Relaxed structures: Ia-3 Sc2O3(110) on R-3m KNdTe2(10-14)

2 cells of Sc2O3(110) on 3 of KNdTe2(10-14), with [001] along [20-2-1]; the film is strained by −0.9% and −1.5% in the plane and +1.2% along its normal. The learned potential PET-MAD placed the film on the substrate, for up to three pairs of terminations. DFT then relaxed up to 6 Å on each side of the interface, with the rest of the substrate held and the rest of the film rigid, and the same atoms of each slab alone.

The interface (21 K, 21 Nd, 144 O, 96 Sc and 42 Te atoms), relaxed in r2SCAN+rVV10:
324
Lattice="0 9.6962 0 -13.7868 0 0 0 0 56" pbc="T T F"
Te -11.484 8.787 6.708
Te -6.888 8.787 6.708
Te -2.292 8.787 6.708
K -13.781 6.153 6.877
K -9.186 6.153 6.877
K -4.59 6.153 6.877
Te -11.488 3.461 7.035
Te -6.892 3.461 7.035
Te -2.297 3.461 7.035
Nd -13.784 1.187 7.119
Nd -9.188 1.187 7.119
Nd -4.592 1.187 7.119
Te -9.192 1.319 10.249
Te -4.596 1.319 10.249
Te -0.001 1.319 10.249
Nd -11.489 3.588 10.271
Nd -6.894 3.588 10.271
Nd -2.298 3.588 10.271
K -11.489 8.402 10.261
K -6.893 8.402 10.261
K -2.298 8.402 10.261
Te -9.196 5.808 10.402
Te -4.6 5.808 10.402
Te -0.004 5.808 10.402
Te -11.489 3.623 13.527
Te -6.893 3.623 13.527
Te -2.298 3.623 13.527
K -9.191 0.984 13.667
K -4.596 0.984 13.667
K 0 0.984 13.667
Nd -9.191 5.832 13.667
Nd -4.596 5.832 13.667
Nd 0 5.832 13.667
Te -11.489 8.041 13.808
Te -6.893 8.041 13.808
Te -2.298 8.041 13.808
Te -9.191 5.801 16.858
Te -4.596 5.801 16.858
Te 0 5.801 16.858
K -11.489 3.162 16.998
K -6.893 3.162 16.998
K -2.298 3.162 16.998
Nd -11.489 8.01 16.998
Nd -6.893 8.01 16.998
Nd -2.298 8.01 16.998
Te -9.191 0.523 17.139
Te -4.596 0.523 17.139
Te 0 0.523 17.139
Te -11.489 7.979 20.189
Te -6.893 7.979 20.189
Te -2.298 7.979 20.189
Nd -9.191 0.492 20.329
Nd -4.596 0.492 20.329
Nd 0 0.492 20.329
K -9.191 5.34 20.329
K -4.596 5.34 20.329
K 0 5.34 20.329
Te -11.489 2.701 20.47
Te -6.893 2.701 20.47
Te -2.298 2.701 20.47
Te -4.56 0.508 23.485
Te -0.011 0.521 23.528
K -2.286 7.511 23.466
Te -9.205 0.518 23.557
Nd -6.853 2.716 23.619
Nd -2.295 2.796 23.625
K -6.871 7.556 23.55
Nd -11.529 2.75 23.672
K -11.488 7.534 23.78
Te -9.161 4.887 23.885
Te -4.602 4.902 23.902
Te -0.015 4.916 24.02
Te -2.43 7.255 26.695
Te -6.757 2.651 26.79
K -4.564 0.141 26.902
Te -2.332 2.724 26.869
Te -11.562 2.828 26.907
Te -6.881 7.173 26.87
K -13.773 9.687 27.005
Nd -8.97 4.889 27.111
K -9.143 0.296 27.233
Te -11.423 6.875 27.314
Nd -4.605 5.034 27.415
Nd -0.38 5.131 27.673
O -4.707 3.66 29.409
O -8.218 4.373 29.36
O -4.347 6.357 29.445
O -1.026 9.088 29.544
Sc -12.762 2.692 29.639
O -0.795 3.768 29.64
Sc -6.04 7.738 29.554
Sc -2.746 7.857 29.586
Sc -2.768 3.039 29.745
O -1.248 6.395 29.679
O -4.558 9.038 29.716
Sc -6.618 2.751 29.84
Sc -9.803 7.933 29.847
O -11.667 8.6 29.773
O -7.871 8.599 29.82
O -11.113 1.566 29.916
O -8.312 1.701 29.918
Sc -9.79 3.034 29.909
O -11.591 4.166 30.015
Sc -13.383 7.684 30.038
O -2.766 1.557 31.021
Sc -4.781 5.151 31.06
O -9.668 6.428 31.084
O -13.395 1.671 31.243
O -6.408 6.558 31.158
Sc -11.688 0.274 31.279
Sc -7.985 0.315 31.347
O -6.095 1.231 31.261
Sc -8.014 5.191 31.336
Sc -1.031 5.158 31.337
Sc -1.146 0.257 31.395
O -2.932 4.231 31.396
O -12.997 6.103 31.394
Sc -4.326 0.253 31.589
O -6.399 3.876 31.58
O -2.697 8.547 31.62
O -9.848 9.064 31.592
Sc -11.219 5.154 31.728
O -9.519 3.821 31.764
O -13.349 8.72 31.825
Sc -2.589 2.725 32.922
O -8.221 1.673 33.012
O -0.794 3.881 33.039
O -4.469 6.005 32.976
O -1.357 6.488 32.983
Sc -9.441 7.567 32.964
O -11.378 1.226 33.077
Sc -6.281 2.382 33.129
O -7.646 8.716 33.09
Sc -13.192 2.371 33.199
Sc -13.185 7.207 33.202
Sc -6.263 7.204 33.17
O -4.857 8.714 33.233
O -1.241 1.224 33.34
O -4.321 1.67 33.279
O -11.776 3.874 33.29
O -8.053 6.031 33.286
O -11.189 6.534 33.363
Sc -3.071 7.555 33.4
Sc -9.955 2.715 33.453
O -6.196 3.872 34.588
O -13.089 8.72 34.588
Sc -8.235 0.282 34.66
O -2.974 3.745 34.667
Sc -1.341 5.13 34.66
O -9.867 8.593 34.667
O -9.568 4.218 34.844
O -2.675 9.066 34.844
Sc -11.443 0.293 34.912
Sc -4.549 0.294 34.913
Sc -11.442 5.142 34.913
Sc -4.55 5.141 34.912
O -6.426 1.215 34.984
O -13.319 6.063 34.984
Sc -0.864 0.302 35.165
O -9.798 1.562 35.236
O -13.02 1.689 35.157
Sc -7.757 5.15 35.165
O -2.904 6.41 35.236
O -6.126 6.537 35.157
Sc -6.031 2.717 36.416
Sc -12.924 7.565 36.416
O -11.68 3.767 36.513
O -1.033 4.236 36.524
O -4.787 8.615 36.513
O -7.926 9.085 36.524
O -4.237 1.561 36.573
O -11.13 6.409 36.573
Sc -9.72 3.055 36.673
Sc -2.826 3.071 36.672
Sc -9.719 7.919 36.672
Sc -2.826 7.903 36.673
O -1.413 1.565 36.773
O -7.759 3.766 36.83
O -4.624 4.239 36.821
O -8.306 6.414 36.773
O -0.865 8.614 36.83
O -11.517 9.087 36.821
Sc -13.408 2.715 36.927
Sc -6.514 7.563 36.927
O -9.641 1.559 38.109
O -2.747 6.407 38.109
Sc -4.788 0.303 38.179
O -6.421 1.693 38.188
Sc -11.682 5.151 38.179
O -13.315 6.541 38.188
Sc -7.995 0.292 38.431
Sc -1.102 0.289 38.433
O -13.011 1.213 38.362
Sc -7.995 5.138 38.433
Sc -1.102 5.14 38.431
O -6.118 6.061 38.362
O -9.876 4.218 38.504
O -2.982 9.066 38.504
Sc -11.202 0.282 38.686
O -2.676 3.739 38.676
Sc -4.309 5.13 38.686
O -9.57 8.587 38.676
O -13.245 3.873 38.755
O -6.351 8.721 38.755
Sc -9.479 2.716 39.937
Sc -2.586 7.564 39.937
O -4.473 1.194 40.043
O -1.34 1.666 40.033
O -11.367 6.042 40.043
O -8.234 6.514 40.033
O -7.686 3.867 40.093
O -0.792 8.715 40.093
Sc -13.166 2.377 40.191
Sc -6.273 2.363 40.192
Sc -13.166 7.211 40.192
Sc -6.273 7.225 40.191
O -8.067 1.196 40.34
O -4.861 3.872 40.292
O -1.174 6.044 40.34
O -11.755 8.72 40.292
O -11.206 1.665 40.35
Sc -3.067 2.717 40.447
O -4.312 6.513 40.35
Sc -9.961 7.565 40.447
O -13.089 3.872 41.628
O -6.196 8.72 41.628
Sc -1.341 0.282 41.699
O -9.867 3.745 41.706
Sc -8.235 5.13 41.699
O -2.974 8.593 41.706
O -2.675 4.218 41.883
O -9.568 9.066 41.883
Sc -11.442 0.294 41.952
Sc -4.55 0.293 41.952
O -13.319 1.215 42.023
Sc -11.443 5.141 41.952
Sc -4.549 5.142 41.952
O -6.426 6.063 42.023
Sc -7.757 0.302 42.204
O -6.126 1.689 42.196
Sc -0.864 5.15 42.204
O -13.02 6.537 42.196
O -2.904 1.562 42.275
O -9.798 6.41 42.275
Sc -12.924 2.717 43.456
Sc -6.031 7.565 43.456
O -11.13 1.561 43.612
O -4.787 3.767 43.552
O -7.926 4.236 43.563
O -4.237 6.409 43.612
O -11.68 8.615 43.552
O -1.033 9.085 43.563
Sc -9.719 3.071 43.712
Sc -2.826 3.055 43.712
Sc -9.72 7.903 43.712
Sc -2.826 7.919 43.712
O -8.306 1.565 43.812
O -1.413 6.414 43.812
O -0.865 3.766 43.87
O -11.517 4.239 43.86
O -7.759 8.614 43.87
O -4.624 9.087 43.86
Sc -6.514 2.715 43.966
Sc -13.408 7.563 43.966
O -2.766 1.565 45.127
O -9.659 6.414 45.127
Sc -11.691 0.308 45.199
O -13.318 1.689 45.206
Sc -4.798 5.156 45.199
O -6.425 6.538 45.206
Sc -7.989 0.3 45.441
Sc -1.105 0.29 45.427
O -6.118 1.218 45.4
Sc -7.998 5.138 45.427
Sc -1.096 5.148 45.441
O -13.012 6.066 45.4
O -2.986 4.234 45.517
O -9.88 9.082 45.517
Sc -4.294 0.29 45.67
O -9.562 3.751 45.723
Sc -11.187 5.138 45.67
O -2.669 8.599 45.723
O -6.358 3.864 45.8
O -13.252 8.712 45.8
O -11.358 1.246 47.034
Sc -2.586 2.779 46.963
O -4.465 6.094 47.034
Sc -9.479 7.627 46.963
O -8.239 1.685 47.081
O -0.787 3.872 47.055
O -1.345 6.533 47.081
O -7.681 8.72 47.055
Sc -13.169 2.389 47.225
Sc -6.276 7.237 47.225
O -1.182 1.206 47.299
Sc -6.294 2.374 47.293
O -11.719 3.888 47.331
O -8.075 6.055 47.299
Sc -13.187 7.222 47.293
O -4.825 8.736 47.331
O -4.322 1.682 47.365
O -11.216 6.53 47.365
Sc -9.918 2.775 47.624
Sc -3.024 7.623 47.624
Sc -8.307 0.333 48.639
Sc -1.413 5.181 48.639
O -2.987 3.792 48.655
O -6.219 3.856 48.665
O -9.88 8.64 48.655
O -13.112 8.704 48.665
Sc -11.409 0.329 48.817
Sc -4.55 0.343 48.792
Sc -11.444 5.191 48.792
Sc -4.516 5.177 48.817
Sc -0.769 0.277 48.987
O -6.418 0.913 49.03
O -9.579 4.389 49.02
Sc -7.662 5.125 48.987
O -13.312 5.761 49.03
O -2.685 9.237 49.02
O -9.831 1.517 49.232
O -13.079 1.643 49.151
O -2.938 6.365 49.232
O -6.186 6.491 49.151

The strained slab of Ia-3 Sc2O3(110) alone (144 O and 96 Sc atoms), relaxed in r2SCAN+rVV10:
240
Lattice="0 9.6962 0 -13.7868 0 0 0 0 33.6" pbc="T T F"
O -4.757 3.577 6.948
O -11.65 8.425 6.948
O -11.207 1.676 7.025
O -7.999 4.312 6.967
O -4.314 6.524 7.025
O -1.106 9.16 6.967
Sc -12.83 2.9 7.058
O -0.911 3.714 7.114
Sc -5.936 7.748 7.058
O -7.804 8.562 7.114
Sc -9.691 3.123 7.242
Sc -2.844 3.144 7.247
Sc -9.737 7.993 7.247
Sc -2.798 7.971 7.242
O -8.301 1.71 7.329
O -11.495 4.288 7.276
O -1.408 6.558 7.329
O -4.601 9.136 7.276
Sc -6.584 2.858 7.42
Sc -13.477 7.706 7.42
Sc -11.673 0.358 8.484
O -2.752 1.623 8.479
Sc -4.779 5.206 8.484
O -9.646 6.471 8.479
O -13.318 1.768 8.627
O -6.425 6.617 8.627
Sc -7.949 0.351 8.729
Sc -1.055 5.199 8.729
Sc -1.107 0.361 8.797
O -6.109 1.274 8.781
Sc -8 5.21 8.797
O -13.002 6.122 8.781
O -2.964 4.274 8.886
O -9.858 9.122 8.886
Sc -4.32 0.354 9.097
O -9.556 3.83 9.142
O -6.38 3.938 9.145
Sc -11.213 5.202 9.097
O -2.663 8.678 9.142
O -13.274 8.786 9.144
O -11.362 1.22 10.411
O -8.236 1.696 10.421
Sc -2.56 2.769 10.362
O -4.469 6.068 10.411
O -1.342 6.544 10.421
Sc -9.454 7.617 10.362
O -0.78 3.912 10.481
O -7.674 8.76 10.481
Sc -13.162 2.408 10.61
Sc -6.287 2.411 10.59
Sc -13.18 7.26 10.59
Sc -6.269 7.256 10.61
O -1.194 1.254 10.743
O -4.299 1.722 10.749
O -11.764 3.913 10.684
O -8.088 6.102 10.743
O -11.193 6.57 10.749
O -4.871 8.762 10.684
Sc -9.959 2.74 10.846
Sc -3.066 7.588 10.846
O -6.192 3.912 12.005
O -13.085 8.76 12.005
Sc -8.23 0.322 12.077
O -2.97 3.785 12.084
Sc -1.337 5.17 12.077
O -9.863 8.633 12.084
Sc -11.439 0.333 12.329
Sc -4.544 0.334 12.33
O -9.564 4.258 12.261
Sc -11.438 5.182 12.33
Sc -4.546 5.181 12.329
O -2.671 9.106 12.261
O -6.422 1.255 12.401
O -13.315 6.103 12.401
Sc -0.86 0.342 12.582
O -13.016 1.729 12.573
Sc -7.753 5.19 12.582
O -6.122 6.577 12.573
O -9.793 1.602 12.652
O -2.9 6.45 12.652
Sc -6.027 2.757 13.833
Sc -12.92 7.605 13.833
O -11.676 3.807 13.93
O -1.029 4.276 13.941
O -4.783 8.655 13.93
O -7.922 9.124 13.941
O -4.232 1.601 13.989
O -11.126 6.449 13.989
Sc -9.715 3.095 14.09
Sc -2.822 3.111 14.089
Sc -2.822 7.943 14.09
Sc -9.715 7.959 14.089
O -1.408 1.605 14.19
O -7.754 3.806 14.247
O -4.62 4.279 14.238
O -8.302 6.453 14.19
O -0.861 8.654 14.247
O -11.513 9.127 14.238
Sc -13.404 2.755 14.344
Sc -6.51 7.603 14.344
O -9.637 1.599 15.526
O -2.743 6.447 15.526
Sc -4.784 0.342 15.596
O -6.417 1.733 15.605
Sc -11.677 5.191 15.596
O -13.31 6.581 15.605
Sc -7.991 0.332 15.848
Sc -1.098 0.329 15.85
O -13.007 1.253 15.779
Sc -7.991 5.178 15.85
Sc -1.097 5.18 15.848
O -6.114 6.101 15.779
O -9.872 4.258 15.921
O -2.978 9.106 15.921
Sc -11.198 0.322 16.103
O -2.672 3.779 16.093
Sc -4.304 5.17 16.103
O -9.566 8.627 16.093
O -13.241 3.913 16.172
O -6.347 8.761 16.172
Sc -9.475 2.756 17.354
Sc -2.581 7.604 17.354
O -4.469 1.234 17.46
O -1.336 1.706 17.45
O -7.682 3.907 17.51
O -11.362 6.082 17.46
O -8.23 6.554 17.45
O -0.788 8.755 17.51
Sc -13.162 2.417 17.608
Sc -6.269 2.403 17.609
Sc -13.162 7.251 17.609
Sc -6.268 7.265 17.608
O -4.857 3.912 17.709
O -11.751 8.76 17.709
O -8.063 1.236 17.757
O -11.201 1.705 17.767
O -1.169 6.084 17.757
O -4.308 6.553 17.767
Sc -3.063 2.757 17.864
Sc -9.957 7.605 17.864
O -13.085 3.912 19.045
O -6.192 8.76 19.045
Sc -1.337 0.322 19.116
O -9.863 3.785 19.123
Sc -8.23 5.17 19.116
O -2.97 8.633 19.123
O -2.671 4.258 19.3
O -9.564 9.106 19.3
Sc -11.438 0.334 19.369
Sc -4.546 0.333 19.369
O -13.315 1.255 19.44
Sc -11.439 5.181 19.369
Sc -4.544 5.182 19.369
O -6.422 6.103 19.44
Sc -7.753 0.342 19.622
O -6.122 1.729 19.613
Sc -0.86 5.19 19.622
O -13.016 6.577 19.613
O -2.9 1.602 19.692
O -9.793 6.45 19.692
Sc -12.92 2.757 20.873
Sc -6.027 7.605 20.873
O -11.126 1.601 21.029
O -4.783 3.807 20.969
O -7.922 4.276 20.98
O -4.232 6.449 21.029
O -11.676 8.655 20.969
O -1.029 9.124 20.98
Sc -9.715 3.111 21.128
Sc -2.822 3.095 21.129
Sc -9.715 7.943 21.129
Sc -2.822 7.959 21.128
O -8.302 1.605 21.229
O -1.408 6.453 21.229
O -0.861 3.806 21.286
O -11.513 4.279 21.277
O -7.754 8.654 21.286
O -4.62 9.127 21.277
Sc -6.51 2.755 21.383
Sc -13.404 7.603 21.383
O -2.761 1.605 22.544
O -9.655 6.453 22.544
Sc -11.687 0.348 22.616
O -13.314 1.729 22.622
Sc -4.794 5.196 22.616
O -6.42 6.577 22.622
Sc -1.101 0.33 22.844
O -6.114 1.258 22.817
Sc -7.994 5.178 22.844
O -13.007 6.106 22.817
Sc -7.985 0.34 22.858
O -2.982 4.274 22.934
Sc -1.092 5.188 22.858
O -9.876 9.122 22.934
Sc -4.29 0.33 23.087
O -9.558 3.791 23.14
Sc -11.183 5.178 23.087
O -2.665 8.639 23.14
O -6.354 3.904 23.217
O -13.247 8.752 23.217
Sc -2.582 2.819 24.38
Sc -9.475 7.667 24.38
O -11.354 1.286 24.451
O -8.234 1.725 24.498
O -0.783 3.911 24.472
O -4.46 6.134 24.451
O -1.341 6.573 24.498
O -7.677 8.759 24.472
Sc -13.165 2.429 24.642
Sc -6.271 7.277 24.642
O -1.178 1.246 24.716
Sc -6.29 2.414 24.71
O -11.714 3.928 24.748
O -8.071 6.095 24.716
Sc -13.183 7.262 24.71
O -4.821 8.776 24.748
O -4.318 1.722 24.782
O -11.211 6.57 24.782
Sc -9.914 2.814 25.041
Sc -3.02 7.663 25.041
Sc -8.302 0.373 26.056
O -2.983 3.832 26.072
O -6.214 3.896 26.082
Sc -1.409 5.221 26.056
O -13.108 8.744 26.082
O -9.876 8.68 26.072
Sc -11.405 0.369 26.234
Sc -4.546 0.383 26.209
Sc -11.439 5.231 26.209
Sc -4.511 5.217 26.234
Sc -0.764 0.317 26.404
O -6.414 0.953 26.447
O -9.575 4.429 26.437
Sc -7.658 5.165 26.404
O -13.307 5.801 26.447
O -2.681 9.277 26.437
O -9.827 1.557 26.649
O -13.075 1.683 26.568
O -2.933 6.405 26.649
O -6.182 6.531 26.568

The interface (21 K, 21 Nd, 144 O, 96 Sc and 42 Te atoms), relaxed in r2SCAN+rVV10:
324
Lattice="0 9.6962 0 -13.7868 0 0 0 0 56" pbc="T T F"
Te -11.484 8.787 6.74
Te -6.888 8.787 6.74
Te -2.292 8.787 6.74
K -13.781 6.153 6.909
K -9.186 6.153 6.909
K -4.59 6.153 6.909
Te -11.488 3.461 7.066
Te -6.892 3.461 7.066
Te -2.297 3.461 7.066
Nd -13.784 1.187 7.15
Nd -9.188 1.187 7.15
Nd -4.592 1.187 7.15
Te -9.192 1.319 10.281
Te -4.596 1.319 10.281
Te -0.001 1.319 10.281
Nd -11.489 3.588 10.302
Nd -6.894 3.588 10.302
Nd -2.298 3.588 10.302
K -11.489 8.402 10.292
K -6.893 8.402 10.292
K -2.298 8.402 10.292
Te -9.196 5.808 10.434
Te -4.6 5.808 10.434
Te -0.004 5.808 10.434
Te -11.489 3.623 13.558
Te -6.893 3.623 13.558
Te -2.298 3.623 13.558
K -9.191 0.984 13.699
K -4.596 0.984 13.699
K 0 0.984 13.699
Nd -9.191 5.832 13.699
Nd -4.596 5.832 13.699
Nd 0 5.832 13.699
Te -11.489 8.041 13.839
Te -6.893 8.041 13.839
Te -2.298 8.041 13.839
Te -9.191 5.801 16.889
Te -4.596 5.801 16.889
Te 0 5.801 16.889
K -11.489 3.162 17.03
K -6.893 3.162 17.03
K -2.298 3.162 17.03
Nd -11.489 8.01 17.03
Nd -6.893 8.01 17.03
Nd -2.298 8.01 17.03
Te -9.191 0.523 17.171
Te -4.596 0.523 17.171
Te 0 0.523 17.171
Te -11.489 7.979 20.22
Te -6.893 7.979 20.22
Te -2.298 7.979 20.22
Nd -9.191 0.492 20.361
Nd -4.596 0.492 20.361
Nd 0 0.492 20.361
K -9.191 5.34 20.361
K -4.596 5.34 20.361
K 0 5.34 20.361
Te -11.489 2.701 20.502
Te -6.893 2.701 20.502
Te -2.298 2.701 20.502
Te -9.187 0.52 23.549
Te -4.622 0.521 23.518
Te -13.774 0.532 23.603
Nd -6.911 2.802 23.602
K -6.892 7.529 23.591
K -2.308 7.564 23.628
Nd -2.331 2.724 23.65
Nd -11.453 2.769 23.726
K -11.491 7.54 23.77
Te -4.589 4.906 23.943
Te -0.04 4.904 23.926
Te -9.165 4.936 24.021
Te -6.879 2.663 26.75
K -4.629 0.001 26.9
Te -2.435 2.635 26.9
Te -11.383 2.894 26.923
Te -6.801 7.2 26.916
K -9.201 0.086 27.035
Te -2.31 7.192 26.974
Nd -0.196 4.843 27.194
Te -11.488 6.923 27.311
K -13.66 0.238 27.376
Nd -4.657 4.87 27.4
Nd -8.89 5.015 27.682
O -0.797 5.303 29.368
O -4.727 6.011 29.383
O -8.431 1.016 29.561
O -11.707 1.081 29.594
Sc -6.937 2.407 29.589
O -4.956 3.314 29.597
O -8.363 6.466 29.642
Sc -13.668 7.174 29.701
O -1.198 1.617 29.81
Sc -10.142 2.299 29.802
Sc -3.057 2.331 29.849
O -8.422 3.757 29.769
Sc -3.224 7.417 29.765
Sc -6.384 7.231 29.912
Sc -10.206 7.277 29.998
O -4.769 8.621 29.953
Sc -13.154 2.361 30.182
O -11.543 3.678 30.226
O -12.02 8.134 30.177
O -1.424 8.344 30.155
Sc -4.616 4.793 31.114
O -3.377 0.973 31.294
O -2.842 3.628 31.346
Sc -11.538 9.684 31.335
O -6.479 1.513 31.352
Sc -1.343 5.099 31.433
Sc -8.349 5.156 31.405
O -10.308 5.872 31.393
Sc -8.296 0.324 31.492
Sc -1.377 0.262 31.452
O -6.381 5.847 31.508
O -13.411 6.287 31.472
O -3.135 6.3 31.515
O -9.711 8.518 31.484
O -6.901 8.488 31.578
O -10.056 1.488 31.694
O -0.009 3.634 31.745
Sc -5.12 9.619 31.727
O -13.244 1.009 31.764
Sc -12.004 4.745 31.834
O -8.214 3.658 32.861
Sc -3.381 2.383 33.018
O -5.003 3.809 32.975
O -1.334 8.484 32.957
Sc -10.285 7.23 33.078
O -11.91 8.604 33.087
Sc -6.589 7.214 33.235
O -4.703 8.118 33.154
O -1.603 1.433 33.329
Sc -13.503 2.368 33.328
Sc -6.571 2.395 33.262
O -11.595 3.264 33.251
O -8.445 6.286 33.296
Sc -13.49 7.213 33.309
O -8.114 0.998 33.525
Sc -9.772 2.37 33.529
O -1.289 5.803 33.499
Sc -2.881 7.194 33.484
O -4.925 1.104 33.563
O -11.819 5.952 33.634
Sc -8.065 4.798 34.761
Sc -1.171 9.646 34.761
O -13.165 1.101 34.918
O -3.059 3.276 34.868
O -13.713 3.748 34.858
O -6.271 5.949 34.918
O -9.952 8.124 34.868
O -6.819 8.596 34.858
Sc -4.859 4.445 35.017
Sc -11.752 4.459 35.016
Sc -11.752 9.293 35.017
Sc -4.858 9.307 35.016
O -10.34 1.106 35.117
O -3.447 5.954 35.117
O -6.653 3.278 35.164
O -9.791 3.747 35.175
O -13.546 8.126 35.164
O -2.898 8.595 35.175
Sc -1.653 4.799 35.271
Sc -8.546 9.647 35.271
O -1.559 0.979 36.531
O -4.782 1.106 36.453
Sc -13.714 2.364 36.524
O -8.453 5.827 36.531
O -11.675 5.954 36.453
Sc -6.82 7.212 36.524
O -8.154 1.452 36.708
O -1.26 6.3 36.708
Sc -10.028 2.376 36.777
Sc -3.135 2.375 36.776
O -11.905 3.297 36.848
Sc -10.029 7.223 36.776
Sc -3.134 7.224 36.777
O -5.011 8.145 36.848
Sc -6.343 2.384 37.029
O -4.712 3.771 37.02
Sc -13.236 7.232 37.029
O -11.605 8.619 37.02
O -1.49 3.644 37.099
O -8.383 8.492 37.099
Sc -11.51 4.799 38.28
Sc -4.616 9.647 38.28
O -10.266 1.001 38.377
O -13.405 1.47 38.388
O -9.716 3.643 38.437
O -3.373 5.849 38.377
O -6.512 6.318 38.388
O -2.822 8.491 38.437
Sc -8.305 0.288 38.537
Sc -1.411 0.305 38.536
Sc -1.412 5.136 38.537
Sc -8.305 5.153 38.536
O -6.892 3.647 38.637
O -13.785 8.495 38.637
O -6.344 1 38.694
O -3.21 1.473 38.685
O -13.238 5.848 38.694
O -10.103 6.321 38.685
Sc -5.1 4.797 38.791
Sc -11.993 9.645 38.791
Sc -10.267 2.384 40.043
O -1.333 3.641 39.973
Sc -3.374 7.233 40.043
O -8.226 8.489 39.973
O -11.9 3.775 40.052
O -5.007 8.623 40.052
O -4.703 3.295 40.226
O -11.597 8.143 40.226
Sc -13.474 2.374 40.295
Sc -6.581 2.372 40.297
Sc -13.474 7.22 40.297
Sc -6.581 7.222 40.295
O -8.461 1.452 40.368
O -1.568 6.3 40.368
O -1.262 0.973 40.54
Sc -2.894 2.364 40.55
O -8.155 5.821 40.54
Sc -9.788 7.213 40.55
O -11.83 1.107 40.619
O -4.937 5.955 40.619
Sc -1.171 4.798 41.8
Sc -8.065 9.646 41.8
O -9.952 3.276 41.907
O -6.819 3.748 41.897
O -3.059 8.124 41.907
O -13.713 8.596 41.897
O -6.271 1.101 41.957
O -13.165 5.949 41.957
Sc -11.752 4.445 42.056
Sc -4.858 4.459 42.055
Sc -11.752 9.307 42.055
Sc -4.859 9.293 42.056
O -3.447 1.106 42.156
O -13.546 3.278 42.204
O -2.898 3.747 42.214
O -10.34 5.954 42.156
O -6.653 8.126 42.204
O -9.791 8.595 42.214
Sc -8.546 4.799 42.311
Sc -1.653 9.647 42.311
O -11.675 1.106 43.492
O -4.782 5.954 43.492
O -8.453 0.979 43.57
Sc -6.82 2.364 43.563
O -1.559 5.827 43.57
Sc -13.714 7.212 43.563
O -1.26 1.452 43.747
O -8.154 6.3 43.747
Sc -10.029 2.375 43.816
Sc -3.134 2.376 43.816
Sc -10.028 7.224 43.816
Sc -3.135 7.223 43.816
O -5.011 3.297 43.887
O -11.905 8.145 43.887
Sc -13.236 2.384 44.069
O -8.383 3.644 44.139
O -11.605 3.771 44.06
Sc -6.343 7.232 44.069
O -1.49 8.492 44.139
O -4.712 8.619 44.06
Sc -4.615 4.816 45.294
Sc -11.509 9.664 45.294
O -3.381 0.987 45.395
O -6.489 1.449 45.401
O -10.275 5.835 45.395
O -13.382 6.297 45.401
Sc -8.304 0.299 45.528
O -2.812 3.643 45.457
Sc -1.411 5.147 45.528
O -9.705 8.491 45.457
Sc -1.395 0.294 45.551
Sc -8.289 5.142 45.551
O -13.234 1.01 45.719
O -10.102 1.484 45.733
O -0.005 3.643 45.662
O -6.34 5.858 45.719
O -3.209 6.332 45.733
O -6.898 8.491 45.662
Sc -12.012 4.786 45.777
Sc -5.119 9.634 45.777
Sc -3.358 2.357 47.045
O -8.202 3.611 46.997
O -5.017 3.722 46.998
Sc -10.251 7.205 47.045
O -1.308 8.459 46.997
O -11.911 8.57 46.998
Sc -6.575 2.34 47.346
O -11.612 3.279 47.258
Sc -13.469 7.188 47.346
O -4.719 8.127 47.258
O -1.573 1.429 47.361
Sc -13.516 2.35 47.412
O -8.466 6.277 47.361
Sc -6.623 7.198 47.412
O -8.148 0.933 47.516
O -1.254 5.781 47.516
O -4.924 1.084 47.663
Sc -9.798 2.346 47.663
O -11.817 5.932 47.663
Sc -2.904 7.194 47.663
Sc -7.989 4.689 48.723
Sc -1.096 9.537 48.723
O -13.173 1.002 48.825
O -6.28 5.85 48.825
O -3.083 3.259 48.868
Sc -11.731 4.413 48.901
Sc -4.883 4.441 48.887
O -9.976 8.107 48.868
Sc -11.777 9.289 48.887
Sc -4.838 9.261 48.901
O -13.66 3.834 49.039
O -6.767 8.682 49.039
O -10.262 1.025 49.117
Sc -1.743 4.646 49.079
O -3.369 5.873 49.117
Sc -8.636 9.494 49.079
O -6.578 3.243 49.17
O -9.821 3.971 49.194
O -13.471 8.091 49.17
O -2.927 8.819 49.194
